Relaxed structures: Pm-3m BaZrO3(100) on Fm-3m Ba2MgWO6(100)

2 cells of BaZrO3(100) on 1 of Ba2MgWO6(100), with [01-1] along [011]; the film is strained by −3.7% and −3.7% in the plane and +2.2% along its normal. The learned potential PET-MAD placed the film on the substrate, for up to three pairs of terminations. DFT then relaxed up to 6 Å on each side of the interface, with the rest of the substrate held and the rest of the film rigid, and the same atoms of each slab alone.

The interface (20 Ba, 5 Mg, 60 O, 5 W and 10 Zr atoms), relaxed in r2SCAN+rVV10:
100
Lattice="5.7104 0 0 0 5.7104 0 0 0 53.76" pbc="T T F"
O 1.333 1.329 7.064
O 4.382 1.331 7.072
Mg 2.857 2.856 7.083
O 1.334 4.377 7.07
O 4.381 4.378 7.069
W 0.002 5.709 7.245
Ba 2.858 0.002 9.025
Ba 0.002 2.855 9.027
O 0.004 5.709 9.075
O 2.855 2.853 9.167
O 1.493 1.492 11.109
O 4.216 1.49 11.109
W 2.855 2.855 11.102
O 1.493 4.217 11.109
O 4.219 4.215 11.107
Mg 5.71 5.71 11.157
O 2.855 2.855 13.038
Ba 2.855 0 13.127
Ba 0 2.855 13.127
O 0 0 13.216
W 0 0 15.146
O 1.365 1.365 15.146
O 4.346 1.365 15.146
Mg 2.855 2.855 15.146
O 1.365 4.346 15.146
O 4.346 4.346 15.146
O 0 0 17.076
Ba 2.855 0 17.165
Ba 0 2.855 17.165
O 2.855 2.855 17.254
Mg 0 0 19.184
O 1.49 1.49 19.184
O 4.22 1.49 19.184
W 2.855 2.855 19.184
O 1.49 4.22 19.184
O 4.22 4.22 19.184
O 2.855 2.855 21.112
Ba 2.855 0 21.203
Ba 0 2.856 21.203
O 0 5.71 21.291
W -0.001 0 23.205
O 4.342 1.344 23.217
O 1.344 1.368 23.217
O 4.366 4.342 23.218
O 1.367 4.366 23.218
Mg 2.854 2.856 23.267
Ba 2.855 0.001 25.237
O 5.71 0.001 25.19
Ba 5.709 2.856 25.237
O 2.854 2.853 25.312
O 1.662 1.177 27.406
O 4.532 1.662 27.406
Zr 2.854 2.855 27.356
O 1.177 4.048 27.405
O 4.048 4.531 27.404
Zr 5.709 0 27.473
Ba 2.853 0 29.565
O 2.854 2.855 29.577
Ba 5.709 2.856 29.565
O 5.709 5.709 29.563
O 4.044 1.185 31.723
O 1.185 1.664 31.722
Zr 2.853 2.855 31.705
O 4.524 4.044 31.723
O 1.664 4.524 31.723
Zr 5.708 5.71 31.744
Ba 2.853 0 33.872
O 5.709 0 33.872
O 2.853 2.855 33.872
Ba 5.709 2.855 33.872
Zr 5.709 0 36.016
O 1.426 1.427 36.016
O 4.281 1.427 36.016
Zr 2.853 2.855 36.016
O 1.426 4.282 36.016
O 4.281 4.282 36.016
Ba 2.853 0 38.159
O 5.709 0 38.159
O 2.853 2.855 38.159
Ba 5.709 2.855 38.159
Zr 5.709 0 40.303
O 1.426 1.427 40.303
O 4.281 1.427 40.303
Zr 2.853 2.855 40.303
O 1.426 4.282 40.303
O 4.281 4.282 40.303
Ba 2.855 0.001 42.42
O 2.854 2.854 42.435
Ba 5.71 2.856 42.42
O 5.71 5.709 42.435
O 1.422 1.425 44.599
O 4.27 1.418 44.598
Zr 2.853 2.854 44.618
O 1.415 4.273 44.598
O 4.277 4.281 44.599
Zr 5.708 5.709 44.618
Ba 2.857 0.003 46.621
Ba 0.002 2.858 46.621
O 2.849 2.849 46.706
O 5.705 5.704 46.706

The strained slab of Pm-3m BaZrO3(100) alone (10 Ba, 30 O and 10 Zr atoms), relaxed in r2SCAN+rVV10:
50
Lattice="5.7104 0 0 0 5.7104 0 0 0 33.6" pbc="T T F"
O 1.353 1.498 7.022
O 4.35 4.211 7.021
Zr 2.852 2.855 7.264
Zr 5.707 5.71 7.264
O 4.213 1.361 7.381
O 1.491 4.349 7.381
Ba 5.707 2.854 9.228
O 2.852 2.855 9.314
Ba 2.852 5.71 9.266
O 5.707 5.71 9.314
Zr 5.707 0 11.477
O 1.665 1.186 11.459
O 4.522 1.669 11.471
Zr 2.852 2.855 11.477
O 1.182 4.04 11.471
O 4.038 4.524 11.46
Ba 2.852 0 13.611
O 5.707 0 13.611
O 2.852 2.855 13.611
Ba 5.707 2.855 13.611
Zr 5.707 0 15.755
O 1.424 1.427 15.755
O 4.279 1.427 15.755
Zr 2.852 2.855 15.755
O 1.424 4.283 15.755
O 4.279 4.283 15.755
Ba 2.852 0 17.899
O 5.707 0 17.899
O 2.852 2.855 17.899
Ba 5.707 2.855 17.899
Zr 5.707 0 20.043
O 1.424 1.427 20.043
O 4.279 1.427 20.043
Zr 2.852 2.855 20.043
O 1.424 4.283 20.043
O 4.279 4.283 20.043
Ba 2.853 0.001 22.16
O 2.852 2.854 22.174
Ba 5.708 2.856 22.16
O 5.708 5.71 22.174
O 1.42 1.426 24.339
O 4.268 1.418 24.337
O 1.413 4.273 24.337
O 4.275 4.281 24.339
Zr 2.85 2.854 24.357
Zr 5.706 5.709 24.357
Ba 2.855 0.003 26.361
O 2.847 2.849 26.446
Ba 0 2.858 26.361
O 5.703 5.704 26.446

The interface (20 Ba, 5 Mg, 60 O, 5 W and 10 Zr atoms), relaxed in r2SCAN+rVV10:
100
Lattice="5.7104 0 0 0 5.7104 0 0 0 53.76" pbc="T T F"
O 5.702 5.709 7.093
Ba 2.865 0.004 7.277
Ba 0.002 2.854 7.276
O 2.856 2.852 7.306
Mg 0 0 9.137
O 1.496 1.495 9.231
O 4.215 1.493 9.233
W 2.856 2.856 9.236
O 1.496 4.214 9.23
O 4.217 4.213 9.229
O 2.856 2.855 11.168
Ba 2.857 0.002 11.264
Ba 0 2.856 11.264
O 0.001 5.708 11.357
W 0 0 13.278
O 1.365 1.365 13.278
O 4.346 1.365 13.278
Mg 2.855 2.855 13.278
O 1.365 4.346 13.278
O 4.346 4.346 13.278
O 0 0 15.209
Ba 2.855 0 15.297
Ba 0 2.855 15.297
O 2.855 2.855 15.386
Mg 0 0 17.316
O 1.49 1.49 17.316
O 4.22 1.49 17.316
W 2.855 2.855 17.316
O 1.49 4.22 17.316
O 4.22 4.22 17.316
O 2.855 2.855 19.247
Ba 2.855 0 19.335
Ba 0 2.855 19.335
O 0 0 19.424
Mg 2.854 2.855 21.348
W -0.001 0 21.357
O 1.363 1.364 21.355
O 4.346 1.363 21.355
O 1.363 4.347 21.355
O 4.347 4.346 21.355
O 5.71 0 23.284
Ba 2.855 0.001 23.375
Ba 5.71 2.856 23.375
O 2.854 2.855 23.46
Mg 5.709 0.001 25.44
O 1.51 1.488 25.388
O 4.221 1.511 25.388
W 2.854 2.856 25.373
O 1.487 4.199 25.387
O 4.199 4.223 25.387
Ba 2.853 0.001 27.408
O 2.854 2.856 27.361
Ba 5.71 2.857 27.409
O 5.709 5.709 27.485
Zr 5.709 0.001 29.535
O 4.019 1.181 29.581
O 1.181 1.689 29.581
Zr 2.854 2.856 29.632
O 4.527 4.021 29.583
O 1.687 4.528 29.583
O 5.708 0 31.736
O 2.854 2.854 31.722
Ba 2.854 0.001 31.758
Ba 5.71 2.857 31.758
Zr 5.709 0 33.881
O 1.426 1.428 33.881
O 4.281 1.428 33.881
Zr 2.854 2.856 33.881
O 1.426 4.283 33.881
O 4.281 4.283 33.881
Ba 2.854 0 36.025
O 5.709 0 36.025
O 2.854 2.856 36.025
Ba 5.709 2.856 36.025
Zr 5.709 0 38.169
O 1.426 1.428 38.169
O 4.281 1.428 38.169
Zr 2.854 2.856 38.169
O 1.426 4.283 38.169
O 4.281 4.283 38.169
Ba 2.854 0 40.313
O 5.709 0 40.313
O 2.854 2.856 40.313
Ba 5.709 2.856 40.313
Zr 5.708 0 42.439
O 1.432 1.424 42.447
O 4.286 1.431 42.443
Zr 2.853 2.855 42.439
O 1.431 4.286 42.443
O 4.287 4.279 42.447
Ba 2.854 0.001 44.645
O 2.855 2.854 44.594
Ba 5.709 2.856 44.645
O 0 5.709 44.594
Zr 2.854 2.854 46.629
Zr 5.709 5.709 46.629
O 1.431 1.423 46.68
O 4.284 1.426 46.683
O 1.429 4.281 46.683
O 4.287 4.278 46.68

The strained slab of Pm-3m BaZrO3(100) alone (10 Ba, 30 O and 10 Zr atoms), relaxed in r2SCAN+rVV10:
50
Lattice="5.7104 0 0 0 5.7104 0 0 0 33.6" pbc="T T F"
Ba 2.855 0.004 7.203
O 2.857 2.855 7.192
Ba 5.708 2.862 7.203
O 5.701 5.708 7.192
Zr 5.707 0.002 9.273
O 3.971 1.12 9.29
O 1.116 1.736 9.285
Zr 2.853 2.857 9.273
O 4.588 3.975 9.29
O 1.732 4.591 9.286
Ba 2.852 0.001 11.501
O 5.708 0.001 11.45
O 2.851 2.856 11.451
Ba 5.707 2.856 11.501
Zr 5.707 0.001 13.607
O 1.424 1.428 13.607
O 4.279 1.428 13.607
Zr 2.851 2.856 13.607
O 1.424 4.284 13.607
O 4.279 4.284 13.607
Ba 2.851 0.001 15.751
O 5.707 0.001 15.751
O 2.851 2.856 15.751
Ba 5.707 2.856 15.751
Zr 5.707 0.001 17.895
O 1.424 1.428 17.895
O 4.279 1.428 17.895
Zr 2.851 2.856 17.895
O 1.424 4.284 17.895
O 4.279 4.284 17.895
Ba 2.851 0.001 20.038
O 5.707 0.001 20.038
O 2.851 2.856 20.038
Ba 5.707 2.856 20.038
Zr 5.706 0 22.165
O 1.429 1.424 22.172
O 4.284 1.431 22.168
Zr 2.851 2.855 22.165
O 1.429 4.286 22.168
O 4.285 4.279 22.172
O 2.853 2.854 24.32
O 5.708 5.709 24.32
Ba 2.852 0.001 24.37
Ba 5.707 2.857 24.37
O 1.429 1.423 26.405
O 4.282 1.426 26.409
Zr 2.852 2.854 26.355
O 1.427 4.281 26.409
O 4.284 4.278 26.405
Zr 5.707 5.709 26.355

The interface (20 Ba, 5 Mg, 60 O, 5 W and 10 Zr atoms), relaxed in r2SCAN+rVV10:
100
Lattice="5.7104 0 0 0 5.7104 0 0 0 53.76" pbc="T T F"
O 5.702 5.709 6.91
Ba 2.865 0.004 7.094
Ba 0.002 2.854 7.094
O 2.856 2.852 7.123
Mg 0 0 8.954
O 1.496 1.495 9.048
O 4.215 1.493 9.05
O 1.496 4.214 9.047
O 4.217 4.213 9.046
W 2.856 2.856 9.053
O 2.856 2.855 10.986
Ba 2.857 0.002 11.081
Ba 0 2.856 11.082
O 0.001 5.708 11.174
W 0 0 13.096
O 1.365 1.365 13.096
O 4.346 1.365 13.096
Mg 2.855 2.855 13.096
O 1.365 4.346 13.096
O 4.346 4.346 13.096
O 0 0 15.026
Ba 2.855 0 15.115
Ba 0 2.855 15.115
O 2.855 2.855 15.203
Mg 0 0 17.134
O 1.49 1.49 17.134
O 4.22 1.49 17.134
W 2.855 2.855 17.134
O 1.49 4.22 17.134
O 4.22 4.22 17.134
O 2.855 2.855 19.064
O 0 0 19.241
Ba 2.855 0 19.152
Ba 0 2.855 19.152
W 0 0 21.171
O 1.364 1.363 21.186
O 4.349 1.361 21.159
Mg 2.855 2.855 21.156
O 1.361 4.348 21.157
O 4.347 4.346 21.186
O 0.001 5.708 23.105
Ba 2.856 0 23.217
Ba 0.001 2.857 23.216
O 2.855 2.855 23.252
O 4.186 1.524 25.043
W 2.857 2.854 25.146
O 1.529 4.182 25.053
Mg 5.707 0.004 25.182
O 1.493 1.487 25.371
O 4.224 4.218 25.37
O 2.868 2.844 27.184
O 5.705 0.006 27.254
Zr 1.411 1.392 27.585
Zr 4.319 4.3 27.586
O 0.016 2.856 27.892
O 2.854 5.695 27.891
O 1.444 1.428 29.729
Ba 4.292 1.42 29.72
Ba 1.44 4.272 29.712
O 4.283 4.266 29.729
O 0.247 5.464 31.842
O 3.104 0.23 31.909
Zr 1.438 1.419 31.88
O 5.481 2.607 31.908
O 2.627 3.084 31.854
Zr 4.292 4.274 31.88
O 1.437 1.419 34.027
Ba 4.292 1.419 34.027
Ba 1.437 4.274 34.027
O 4.292 4.274 34.027
Zr 1.437 1.419 36.17
O 0.009 2.847 36.17
O 2.865 2.847 36.17
Zr 4.292 4.274 36.17
O 0.009 5.702 36.17
O 2.865 5.702 36.17
O 1.437 1.419 38.314
Ba 4.292 1.419 38.314
Ba 1.437 4.274 38.314
O 4.292 4.274 38.314
Zr 1.437 1.419 40.458
O 0.009 2.847 40.458
O 2.865 2.847 40.458
Zr 4.292 4.274 40.458
O 0.009 5.702 40.458
O 2.865 5.702 40.458
O 1.438 1.419 42.59
Ba 4.293 1.42 42.575
Ba 1.438 4.276 42.575
O 4.293 4.274 42.59
Zr 1.436 1.418 44.773
O 2.86 2.845 44.754
O 5.709 2.837 44.753
Zr 4.291 4.274 44.773
O 0.005 5.7 44.754
O 2.854 5.693 44.753
Ba 4.296 1.423 46.776
Ba 1.441 4.278 46.776
O 1.433 1.413 46.861
O 4.288 4.268 46.861
